Relaxed structures: amorphous SiO2/HfO2 with an oxide layer of 50% Ti and 50% Y

Each slab has the added oxide between SiO2 below and HfO2 above. Learned potentials melted, quenched and relaxed it. DFT then relaxed only its middle, for up to 12 steps.

A slab (Hf24O110Si24Ti4Y4), relaxed in r2SCAN:
166
Lattice="10.5 0 0 0 10.5 0 0 0 29" pbc="T T F"
O 6.931 1.698 5.261
O 6.355 4.455 5.49
O 7.755 9.486 5.485
O 8.863 3.273 5.61
O 6.727 7.056 5.76
O 9.401 7.14 5.848
Si 7.271 3.165 5.905
Si 6.895 0.259 6.062
O 0.881 2.665 6.098
Si 8.002 7.991 6.147
O 5.298 10.439 6.065
O 4.234 6.1 6.175
Si 5.842 5.8 6.306
O 1.516 6.285 6.314
O 3.029 1.208 6.683
Si 10.006 3.238 6.747
O 3.01 3.944 6.705
Si 2.876 5.554 6.899
Si 10.464 6.344 6.854
Si 2.219 2.569 7.017
O 10.113 4.796 7.193
Si 4.367 0.51 7.268
O 7.133 3.147 7.518
O 7.339 0.576 7.621
O 8.03 8.326 7.731
O 6.109 5.636 7.893
O 9.803 2.257 8.066
O 5.075 1.674 8.171
O 4.183 9.731 8.23
O 10.271 7.116 8.278
Si 6.678 1.872 8.388
O 2.779 5.827 8.498
O 1.797 2.549 8.597
Si 8.895 7.682 8.936
Si 6.353 5.854 9.477
Si 9.223 2.272 9.578
O 7.849 6.615 9.622
O 2.266 0.215 9.739
O 7.614 1.823 9.728
Si 3.488 9.686 9.687
Si 3.369 6.666 9.769
O 2.89 8.21 9.805
Si 1.433 1.587 9.885
O 4.979 6.678 9.882
O 10.356 1.192 10.105
O 9.313 8.699 10.108
O 9.336 3.616 10.388
O 6.536 4.661 10.497
O 4.592 10.078 10.826
O 2.614 6.099 11.097
O 1.866 2.252 11.309
Si 9.616 8.492 11.678
Y 8.286 4.761 11.784
O 0.598 7.819 11.839
Si 1.333 6.378 12.009
O 0.284 5.143 12.055
O 6.066 8.365 12.175
Si 5.464 9.878 12.158
O 8.557 7.347 12.272
O 6.684 0.381 12.519
O 9.322 9.862 12.458
O 10.16 1.843 12.83
Si 1.276 2.041 12.804
Ti 8.52 0.998 12.883
O 7.407 3.113 13.129
Si 7.165 7.639 13.115
O 2.114 0.849 13.545
O 4.488 10.023 13.491
O 1.728 6.089 13.606
O 6.714 6.197 13.641
O 1.544 3.394 13.671
Si 0.63 4.749 13.784
O 9.457 4.762 13.95
O 7.509 8.665 14.349
Si 3.069 10.316 14.369
Si 6.63 3.365 14.508
O 8.362 0.919 14.642
O 5.233 4.289 14.761
O 2.404 8.942 14.759
O 5.981 2.014 15.112
Y 6.15 10.442 15.207
O 10.142 7.144 15.387
O 0.695 4.9 15.543
Ti 5.885 5.972 15.483
O 4.509 6.994 15.452
Ti 9.173 5.462 15.633
Y 2.255 6.967 15.592
O 3.77 0.556 15.668
O 7.565 4.125 15.667
Ti 8.799 8.297 15.794
O 7.759 6.717 15.984
O 10.348 9.618 16.101
Y 4.102 2.744 16.157
Hf 9.478 0.997 16.335
O 0.234 2.413 16.427
O 7.821 9.849 16.556
O 2.281 5.529 17.406
O 5.87 5.476 17.357
Hf 0.859 4.103 17.487
O 9.295 4.92 17.473
O 8.331 2.202 17.556
O 2.265 8.061 17.648
O 5.567 0.085 17.716
O 2.484 2.833 17.687
O 5.591 2.84 17.736
Hf 7.265 4.019 17.849
O 9.101 7.988 17.837
O 5.599 8.142 17.999
Hf 0.5 9.146 17.985
O 1.952 0.01 18.294
Hf 3.853 9.434 18.261
O 9.718 0.153 18.394
Hf 7.231 9.332 18.39
Hf 2.316 6.544 19.229
Hf 5.599 1.571 19.322
O 0.507 5.453 19.273
O 7.497 5.484 19.32
Hf 5.675 6.546 19.267
Hf 9.257 6.545 19.332
Hf 2.339 1.718 19.35
Hf 8.983 1.667 19.41
O 3.997 5.599 19.524
O 3.97 0.342 19.639
O 7.339 0.359 19.644
O 0.39 2.584 19.615
O 0.398 8.045 19.737
O 7.349 2.932 19.777
O 3.786 8.137 19.791
O 3.97 2.78 19.899
O 7.472 7.957 19.856
O 2.164 1.635 21.464
O 5.666 1.636 21.463
O 9.162 1.63 21.461
O 2.158 6.884 21.462
O 5.665 6.887 21.459
O 9.167 6.88 21.46
O 5.664 4.162 21.65
O 2.165 4.161 21.652
O 9.164 4.156 21.656
O 2.164 9.411 21.653
O 5.664 9.413 21.651
O 9.165 9.407 21.653
Hf 0.414 3.042 21.945
Hf 3.914 3.045 21.945
Hf 7.413 3.043 21.946
Hf 0.413 8.291 21.946
Hf 3.912 8.296 21.942
Hf 7.413 8.294 21.941
Hf 2.164 0.378 23.045
Hf 5.665 0.379 23.044
Hf 9.164 0.376 23.044
Hf 2.163 5.628 23.044
Hf 5.664 5.629 23.041
Hf 9.164 5.628 23.044
O 0.412 1.668 23.416
O 3.914 1.67 23.416
O 7.414 1.67 23.42
O 0.411 6.918 23.421
O 3.912 6.92 23.412
O 7.413 6.921 23.412
O 0.415 4.477 23.471
O 3.914 4.479 23.47
O 7.411 4.48 23.471
O 0.414 9.727 23.472
O 3.915 9.728 23.472
O 7.413 9.728 23.467

A slab (Hf24O110Si24Ti4Y4), relaxed in r2SCAN:
166
Lattice="10.5 0 0 0 10.5 0 0 0 29" pbc="T T F"
O 0.493 5.216 5.117
O 2.573 7.153 5.305
O 10.473 7.84 5.56
O 10.097 2.412 5.721
Si 1.056 6.641 5.743
O 5.292 7.533 5.825
O 3.752 9.564 5.857
O 7.954 8.522 5.971
Si 0.107 3.94 6.109
O 7.368 5.939 6.185
Si 3.743 7.962 6.157
O 5.491 1.182 6.324
Si 6.806 7.455 6.441
O 10.063 10.273 6.448
Si 9.496 8.738 6.513
O 2.925 1.389 6.596
Si 4.159 0.345 6.75
Si 9.605 1.288 6.829
O 1.523 3.655 6.814
O 8.011 1.134 6.857
O 6.892 3.44 6.978
O 9.396 4.462 7.047
Si 7.82 4.749 7.211
Si 6.64 1.864 7.255
O 1.114 6.364 7.335
Si 2.595 2.684 7.487
O 3.295 7.754 7.722
O 3.906 3.559 7.806
O 6.683 7.696 8.053
O 9.544 8.254 8.074
O 10.08 1.79 8.323
O 5.128 5.672 8.274
O 4.412 10.347 8.286
Si 2.109 6.927 8.467
O 7.615 5.301 8.729
O 6.284 1.548 8.82
O 2.072 2.208 8.923
Si 4.027 4.717 8.927
Si 6.416 6.373 8.937
O 0.802 10.173 9.088
O 2.705 5.62 9.193
Si 0.763 1.287 9.296
Si 10.462 8.792 9.313
Si 5.553 0.299 9.515
O 1.182 7.731 9.551
O 6.714 9.722 10.029
O 4.368 4.081 10.353
O 6.024 6.704 10.453
O 9.403 8.924 10.552
O 0.365 1.517 10.827
O 5.002 0.951 10.919
Si 7.876 9.339 11.149
O 8.087 5.535 11.361
O 2.274 3.048 11.623
O 10.238 3.912 11.654
Si 3.564 4.013 11.767
Si 6.858 6.523 11.835
Si 0.747 2.672 11.887
O 7.497 8.029 12.056
O 8.176 0.011 12.185
Si 9.212 4.943 12.335
Si 5.145 1.578 12.421
O 3.16 5.362 12.449
O 4.67 3.14 12.637
O 6.07 5.924 13.089
O 9.946 6.176 13.081
O 6.564 1.768 13.211
O 4.164 0.706 13.323
O 4.056 8.517 13.291
O 0.559 2.027 13.352
Y 0.047 8.243 13.441
O 8.456 4.309 13.63
O 1.845 10.128 13.675
Si 3.5 9.854 13.889
Ti 8.008 0.724 13.955
Y 3.763 6.491 14.101
O 9.866 10.319 14.238
Si 0.752 0.719 14.284
Y 6.36 3.945 14.393
O 1.69 7.488 14.381
Ti 9.153 5.598 14.971
O 8.65 1.992 15.077
O 7.075 10.114 15.068
O 9.614 7.41 15.336
O 4.86 4.962 15.418
O 3.828 9.991 15.513
O 1.242 1.233 15.736
O 10.374 4.651 15.764
O 7.61 5.284 15.93
O 5.627 2.011 16.215
O 2.729 6.043 16.179
Ti 5.63 0.264 16.291
Hf 1.129 7.172 16.33
O 0.586 9.175 16.415
Hf 9.927 2.648 16.611
Y 8.81 9.33 16.733
Hf 2.228 10.167 16.943
Hf 4.224 5.381 17.3
O 9.846 0.771 17.584
O 5.761 6.662 17.646
O 2.57 8.218 17.605
O 6.925 10.463 17.584
O 8.562 3.397 17.748
O 3.341 3.533 17.658
O 4.339 0.376 17.8
Ti 7.248 5.697 17.769
O 8.283 7.337 17.775
O 0.581 3.437 18.13
Hf 4.941 2.498 18.248
O 5.898 4.223 18.176
O 0.389 6.904 18.232
O 1.869 0.213 18.771
O 3.089 5.619 19.151
O 8.818 9.36 19.217
Hf 2.133 3.704 19.393
Hf 10.408 0.318 19.481
O 8.368 5.443 19.482
Hf 9.401 7.271 19.473
Hf 2.137 7.405 19.451
Hf 7.242 0.161 19.575
Hf 9.486 3.6 19.557
O 3.411 2.146 19.72
Hf 3.881 0.055 19.811
O 8.692 1.646 19.832
O 5.865 1.643 19.896
O 0.611 5.169 20.148
O 0.516 8.71 20.105
O 5.812 9.381 20.084
O 0.657 2.153 20.171
O 3.16 8.827 20.214
O 4.51 0.184 21.736
O 9.76 0.181 21.732
O 4.51 3.688 21.738
O 9.761 3.682 21.728
O 4.509 7.184 21.739
O 9.759 7.181 21.729
O 1.79 0.18 21.935
O 7.039 0.18 21.922
O 1.791 3.679 21.932
O 7.04 3.68 21.923
O 1.79 7.182 21.934
O 7.036 7.178 21.93
Hf 0.677 1.93 22.217
Hf 5.925 1.93 22.213
Hf 0.677 5.43 22.214
Hf 5.922 5.428 22.221
Hf 0.676 8.93 22.217
Hf 5.925 8.93 22.216
Hf 3.264 0.18 23.323
Hf 8.511 0.178 23.314
Hf 3.262 3.68 23.325
Hf 8.513 3.678 23.313
Hf 3.262 7.18 23.325
Hf 8.513 7.177 23.315
O 2.117 1.931 23.749
O 4.56 1.934 23.69
O 7.366 1.928 23.737
O 9.808 1.933 23.688
O 2.116 5.431 23.744
O 4.559 5.431 23.7
O 7.367 5.426 23.743
O 9.809 5.428 23.685
O 2.118 8.931 23.748
O 4.561 8.933 23.694
O 7.368 8.931 23.738
O 9.809 8.927 23.688

A slab (Hf24O110Si24Ti4Y4), relaxed in r2SCAN:
166
Lattice="10.5 0 0 0 10.5 0 0 0 29" pbc="T T F"
O 1.396 0.926 5.199
O 4.021 1.155 5.24
O 2.792 8.955 5.245
O 6.609 2.054 5.394
O 0.823 3.657 5.504
O 9.337 1.757 5.646
Si 2.76 0.124 5.659
O 4.261 6.503 5.696
O 4.731 3.863 5.769
Si 0.438 2.083 5.889
Si 5.057 2.26 5.927
O 1.676 6.366 6.093
Si 2.963 7.455 6.076
O 9.622 5.495 6.305
Si 7.914 2.068 6.399
Si 0.707 5.04 6.442
Si 5.08 5.308 6.494
O 6.716 5.609 6.506
O 8.079 3.522 7.103
Si 8.201 5.135 7.075
O 2.84 0.066 7.278
O 0.707 1.94 7.471
O 5.08 1.998 7.539
O 7.493 1.018 7.59
O 3.342 8.028 7.553
O 5.368 9.921 7.853
O 1.086 4.467 7.955
O 4.499 5.243 8.023
Si 3.788 9.513 8.046
Si 6.01 0.874 8.269
O 8.447 5.785 8.533
Si 0.792 3.009 8.674
O 7.573 8.45 9.149
O 9.943 3.056 9.572
Si 4.947 5.123 9.557
Si 8.351 7.054 9.591
O 2.02 2.705 9.708
O 3.639 9.479 9.654
O 6.358 0.484 9.78
O 6.182 4.106 9.802
O 9.821 7.546 10.003
O 5.276 6.604 10.091
Si 7.095 9.612 10.235
O 3.761 4.548 10.452
O 1.518 8.47 10.609
Si 2.501 3.71 10.897
O 7.638 6.622 11.013
Si 2.974 8.978 11.038
O 8.345 10.171 11.043
O 7.786 2.548 11.073
Si 9.36 2.827 11.074
O 5.191 2.112 11.22
Si 6.349 3.275 11.218
O 1.379 4.808 11.187
Si 6.138 7.182 11.333
Si 0.16 7.999 11.311
O 6.112 8.81 11.253
O 10.104 1.5 11.68
O 3.502 7.658 11.834
O 9.545 4.176 11.99
O 3.112 10.273 12.01
Si 9.393 0.105 12.174
Ti 3.949 1.386 12.276
O 2.796 2.89 12.29
Si 0.315 5.13 12.341
O 0.094 6.724 12.324
O 10.319 9.281 12.251
O 6.18 4.192 12.503
O 5.635 6.823 12.835
Si 4.081 7.19 13.281
O 8.826 0.369 13.648
O 0.878 4.694 13.791
O 4.484 1.54 13.93
O 3.569 5.885 14.118
O 3.773 8.405 14.306
Y 6.821 4.812 14.425
O 7.379 2.668 14.628
Y 3.329 3.482 14.619
Ti 7.846 1.067 15.039
O 7.204 6.965 15.013
O 2.241 1.457 15.238
O 6.462 10.293 15.229
Si 0.564 5.087 15.374
Y 4.113 10.336 15.456
O 9.559 4.537 15.689
O 0.959 6.591 15.719
O 5.208 4.079 15.782
Ti 7.075 8.445 15.883
Y 3.012 7.105 16.037
O 9.329 1.644 16.136
O 1.788 4.178 16.051
Hf 0.687 0.779 16.161
O 8.799 9.158 16.232
O 2.014 9.453 16.408
O 5.112 8.48 16.483
Hf 8.952 3.453 17.316
O 7.1 2.413 17.505
O 0.854 2.19 17.567
O 7.405 4.921 17.729
O 3.579 5.438 17.703
O 4.007 0.08 17.814
O 3.744 2.777 17.81
Hf 5.587 3.761 17.782
O 7.197 7.804 17.775
O 0.186 10.323 17.976
Hf 2.049 3.887 18.122
O 0.089 4.669 18.127
O 7.176 10.25 18.14
Hf 8.923 9.108 18.227
Ti 1.902 9.2 18.25
Hf 5.433 9.064 18.397
O 0.754 7.832 18.503
O 3.382 8.058 18.486
O 9.097 2.377 19.138
Hf 7.279 6.303 19.293
Hf 0.308 1.299 19.442
Hf 7.279 1.313 19.368
Hf 3.823 1.361 19.382
O 5.57 2.418 19.509
Hf 0.034 6.17 19.46
Hf 3.888 6.353 19.458
O 8.955 7.518 19.483
O 2.008 2.497 19.731
O 5.481 5.035 19.653
O 5.574 7.531 19.696
O 2.015 5.333 19.825
O 2.021 10.357 19.801
O 9.03 10.422 19.909
O 8.865 5.104 19.983
O 5.401 10.421 19.97
O 0.227 1.039 21.543
O 3.737 1.039 21.545
O 7.226 1.04 21.546
O 0.231 6.29 21.543
O 3.735 6.288 21.544
O 7.229 6.29 21.544
O 0.231 3.759 21.732
O 3.733 3.758 21.734
O 7.235 3.76 21.736
O 0.227 9.01 21.746
O 3.73 9.01 21.743
O 7.225 9.008 21.745
Hf 1.983 4.873 22.021
Hf 5.483 4.876 22.021
Hf 8.982 4.874 22.022
Hf 1.978 10.121 22.027
Hf 5.478 10.126 22.032
Hf 8.975 10.122 22.029
Hf 0.229 2.287 23.126
Hf 3.731 2.287 23.128
Hf 7.231 2.288 23.13
Hf 0.228 7.533 23.132
Hf 3.729 7.534 23.132
Hf 7.225 7.534 23.133
O 1.979 0.987 23.499
O 5.479 0.991 23.509
O 8.976 0.988 23.502
O 1.98 3.429 23.546
O 5.481 3.434 23.547
O 1.978 6.234 23.499
O 5.48 6.236 23.503
O 8.979 6.236 23.501
O 8.983 3.432 23.552
O 1.979 8.677 23.555
O 5.476 8.681 23.561
O 8.975 8.678 23.557

A slab (Hf24O110Si24Ti4Y4), relaxed in r2SCAN:
166
Lattice="10.5 0 0 0 10.5 0 0 0 29" pbc="T T F"
O 1.267 0.123 5.221
O 0.49 7.967 5.326
O 6.557 0.323 5.416
O 2.345 2.781 5.393
O 3.813 0.568 5.533
O 9.202 10.196 5.462
O 9.549 5.747 5.714
O 5.148 8.707 5.822
Si 0.176 9.542 5.793
Si 2.338 1.19 5.851
O 1.743 5.409 5.879
O 7.135 4.186 6.039
O 4.388 4.452 6.106
Si 0.481 6.482 6.112
O 7.004 6.656 6.135
Si 5.132 10.328 6.079
Si 2.765 4.144 6.248
Si 7.849 10.387 6.347
Si 8.097 5.47 6.415
Si 6.256 7.944 6.754
Si 5.749 4.013 6.93
O 7.51 8.94 7.018
O 1.971 1.234 7.434
O 0.181 9.492 7.408
O 5.652 2.505 7.484
O 7.8 0.941 7.608
O 5.297 0.058 7.704
O 0.517 6.892 7.686
O 2.685 3.723 7.819
O 8.501 5.274 7.99
O 5.387 7.601 8.084
Si 6.307 1.23 8.256
O 5.978 4.854 8.32
Si 0.326 8.301 8.476
Si 2.272 2.344 8.564
Si 5.19 6.204 8.961
O 1.857 8.431 9.064
O 3.56 6.286 9.235
O 0.822 2.48 9.266
Si 8.852 5.165 9.573
O 3.292 1.894 9.736
O 9.768 8.591 9.658
O 6.39 1.556 9.802
O 10.421 4.817 9.91
Si 2.978 7.668 9.952
O 4.357 8.696 10.075
O 7.136 8.782 10.232
O 8.513 6.529 10.3
O 8.017 4.056 10.445
O 5.809 6.539 10.429
Si 0.563 3.454 10.519
Si 8.567 8.09 10.642
Si 5.756 8.131 10.827
O 2.024 3.651 11.247
Si 5.939 1.889 11.313
Si 3.207 2.52 11.265
O 9.987 2.718 11.491
O 4.754 3.014 11.48
O 2.511 7.755 11.471
Si 8.516 3.325 11.815
O 5.394 0.541 11.96
Y 3.541 9.6 12.028
O 7.334 2.243 12.126
O 8.658 8.294 12.235
O 2.778 1.309 12.274
O 5.507 8.518 12.363
O 8.779 4.202 13.149
Y 6.679 10.362 13.621
O 10.078 6.59 13.938
Ti 8.545 8.05 14.119
O 3.338 10.004 14.118
O 8.874 9.989 14.097
O 3.023 3.215 14.184
Si 9.005 5.374 14.228
O 4.301 5.713 14.245
O 7.66 6.279 14.229
Ti 2.6 1.419 14.259
O 0.92 1.094 14.483
O 6.083 1.542 14.775
O 6.852 8.511 14.774
Si 3.432 4.584 14.937
Y 5.823 6.651 15.48
Hf 10.156 10.361 15.531
O 1.377 9.018 15.578
O 9.537 4.921 15.713
Si 2.909 9.616 15.666
O 2.221 5.147 15.881
Y 0.672 6.763 15.898
O 9.345 8.224 15.979
O 3.086 0.729 16.114
Hf 6.051 2.864 16.132
O 6.953 4.654 16.119
O 9.167 1.409 16.228
O 4.376 4.077 16.223
O 3.848 8.408 16.212
Hf 8.493 4.751 17.484
O 5.044 2.118 17.672
O 4.69 6.511 17.677
O 7.405 6.676 17.668
O 10.137 9.999 17.685
O 7.417 2.831 17.766
Hf 3.275 4.877 17.834
O 2.172 6.749 17.841
O 2.534 2.88 18
O 9.978 6.298 17.969
Hf 8.759 8.273 18.048
O 2.397 9.822 17.991
O 4.749 9.963 17.96
O 7.603 9.995 17.951
Hf 8.831 1.262 18.146
Ti 3.677 8.276 18.169
Ti 3.603 1.008 18.269
O 9.9 3.411 18.317
O 4.833 4.537 19.21
Hf 6.1 6.383 19.249
Hf 1.027 2.855 19.317
Hf 0.916 9.951 19.332
Hf 6.032 2.846 19.373
Hf 0.907 6.66 19.393
Hf 6.143 9.946 19.383
O 10.297 1.185 19.551
O 4.94 8.131 19.554
O 10.169 8.297 19.551
O 7.421 4.734 19.656
O 1.897 4.789 19.663
O 2.267 1.122 19.786
O 4.835 1.152 19.806
O 7.435 1.235 19.826
O 7.453 8.153 19.783
O 2.246 8.194 19.852
O 1.051 2.944 21.464
O 6.297 2.95 21.47
O 1.042 6.448 21.468
O 6.294 6.444 21.455
O 1.044 9.938 21.47
O 6.297 9.939 21.463
O 3.575 2.942 21.663
O 8.823 2.946 21.658
O 3.568 6.444 21.656
O 8.821 6.446 21.667
O 3.572 9.942 21.658
O 8.823 9.947 21.671
Hf 2.46 1.192 21.949
Hf 2.458 4.693 21.947
Hf 7.707 4.697 21.948
Hf 7.71 8.195 21.948
Hf 7.71 1.196 21.953
Hf 2.454 8.193 21.952
Hf 10.294 2.946 23.047
Hf 5.045 6.443 23.04
Hf 5.043 9.94 23.045
Hf 5.043 2.943 23.052
Hf 10.293 6.445 23.055
Hf 10.295 9.944 23.057
O 1.088 1.195 23.42
O 6.336 1.193 23.421
O 1.087 4.697 23.42
O 6.337 4.7 23.42
O 1.087 8.196 23.43
O 6.336 8.19 23.416
O 3.897 1.191 23.476
O 9.148 1.202 23.482
O 3.896 4.695 23.473
O 9.146 4.694 23.477
O 3.896 8.193 23.472
O 9.145 8.196 23.482

A slab (Hf24O110Si24Ti4Y4), relaxed in r2SCAN:
166
Lattice="10.5 0 0 0 10.5 0 0 0 29" pbc="T T F"
O 7.506 3.908 5.04
O 5.923 6.235 5.229
O 10.264 2.8 5.317
Si 8.931 3.667 5.826
Si 6.281 4.722 5.801
O 1.143 0.468 5.947
O 4.933 3.802 5.873
O 3.517 6.931 5.858
O 5.306 8.948 5.871
O 2.437 2.69 5.953
O 9.44 5.187 6.136
Si 5.055 7.336 6.095
O 4.754 1.205 6.165
Si 0.943 2.064 6.232
O 1.452 8.335 6.353
Si 3.985 2.627 6.502
O 1.377 5.684 6.678
Si 4.836 10.209 6.83
Si 2.263 7.018 6.861
Si 1.723 9.815 6.932
O 8.547 2.899 7.209
O 6.855 5.044 7.29
O 3.308 9.922 7.257
Si 10.419 5.594 7.357
O 5.298 7.05 7.682
O 0.447 2.175 7.802
O 3.798 2.827 8.106
O 10.167 6.987 8.133
O 5.816 10.239 8.135
Si 6.586 6.3 8.274
O 7.691 7.498 8.339
Si 9.658 3 8.387
O 2.628 7.058 8.442
O 1.031 9.946 8.354
O 10.247 4.505 8.539
Si 9.049 7.464 9.194
Si 5.814 0.347 9.621
Si 3.72 2.436 9.676
O 9.489 8.919 9.739
O 4.338 0.957 9.753
O 6.867 1.543 9.82
O 9.305 2.258 9.761
O 6.339 5.78 9.765
Si 0.471 9.571 9.795
Si 2.409 7.228 10.055
O 2.255 2.189 10.321
O 8.855 6.361 10.349
O 1.558 8.557 10.388
O 4.559 3.434 10.649
Si 7.975 2.359 10.673
O 3.861 7.569 10.715
O 0.505 0.293 10.831
O 7.81 3.954 10.809
O 5.833 9.729 10.798
Si 7.519 5.554 10.856
O 1.602 6.143 10.953
Si 1.78 1.074 11.423
Ti 4.247 9.135 11.525
O 3.038 0.072 11.872
O 7.991 1.679 12.159
Si 4.712 3.74 12.252
O 7.157 6.081 12.294
Si 1.271 5.936 12.566
O 1.267 1.84 12.742
O 1.655 4.367 12.656
O 4.321 5.197 12.658
O 6.19 3.389 12.823
O 3.711 2.627 13.021
O 10.291 6.071 13.242
O 4.599 8.843 13.251
Si 2.119 3.057 13.389
Si 7.322 2.408 13.461
O 2.13 6.857 13.601
Y 8.309 5.587 13.959
Y 4.156 0.438 14.05
Y 4.316 6.658 14.139
O 8.522 3.28 14.169
O 6.462 1.538 14.547
O 2.251 0.137 14.769
O 2.04 3.156 14.968
O 6.428 6.697 14.963
Y 0.911 6.67 15.627
O 8.913 6.689 15.792
O 4.69 4.038 15.907
O 10.374 1.583 15.999
Ti 9.377 3.029 16.007
O 3.234 6.269 16.022
O 4.085 1.337 16.082
Hf 1.968 1.49 16.076
O 10.471 4.433 16.243
Hf 5.715 2.447 16.359
Ti 7.317 7.17 16.405
O 7.503 3.561 16.465
O 0.515 8.524 16.599
O 7.313 8.989 16.729
Hf 3.618 4.854 17.362
O 6.404 6.123 17.79
O 6.24 0.936 17.913
O 2.226 3.335 17.895
O 1.655 5.918 17.924
O 1.802 0.692 17.968
O 9.263 2.941 18.058
Hf 0.527 9.593 18.162
O 5.554 3.451 18.266
O 9.154 5.554 18.315
Ti 7.255 9.854 18.301
O 9.095 10.486 18.267
Hf 0.401 4.315 18.387
Hf 7.481 4.272 18.397
O 2.542 8.742 18.562
O 5.335 8.85 18.571
O 3.993 5.816 19.228
Si 3.924 9.186 19.296
O 7.63 8.126 19.358
O 0.267 8.039 19.489
Hf 2.115 6.946 19.615
Hf 5.759 6.991 19.585
Hf 9.212 1.53 19.663
Hf 2.169 1.815 19.656
Hf 5.696 1.887 19.7
Hf 9.148 6.883 19.755
O 0.448 2.857 19.87
O 7.504 2.865 19.896
O 3.91 0.154 19.985
O 0.429 0.298 20.147
O 7.354 0.299 20.146
O 3.885 2.675 20.064
O 0.498 5.549 20.154
O 7.314 5.611 20.156
O 3.941 7.989 20.404
O 2.167 1.386 21.783
O 5.667 1.39 21.783
O 9.168 1.385 21.784
O 2.166 6.633 21.767
O 5.663 6.637 21.767
O 9.169 6.634 21.77
O 2.167 4.104 21.968
O 5.668 4.108 21.97
O 9.171 4.104 21.966
O 2.166 9.358 21.974
O 5.668 9.362 21.978
O 9.166 9.358 21.974
Hf 0.419 5.22 22.249
Hf 3.917 5.22 22.249
Hf 7.42 5.22 22.247
Hf 0.417 10.472 22.266
Hf 3.917 10.472 22.265
Hf 7.418 10.474 22.268
Hf 2.167 2.635 23.366
Hf 5.668 2.638 23.365
Hf 9.169 2.638 23.365
Hf 2.166 7.879 23.356
Hf 5.666 7.88 23.356
Hf 9.166 7.882 23.358
O 0.42 1.339 23.742
O 3.918 1.338 23.741
O 7.418 1.34 23.742
O 0.42 6.584 23.726
O 3.915 6.583 23.724
O 7.415 6.585 23.72
O 0.417 3.782 23.784
O 3.916 3.781 23.782
O 7.42 3.783 23.78
O 0.415 9.026 23.788
O 3.915 9.024 23.786
O 7.417 9.026 23.789
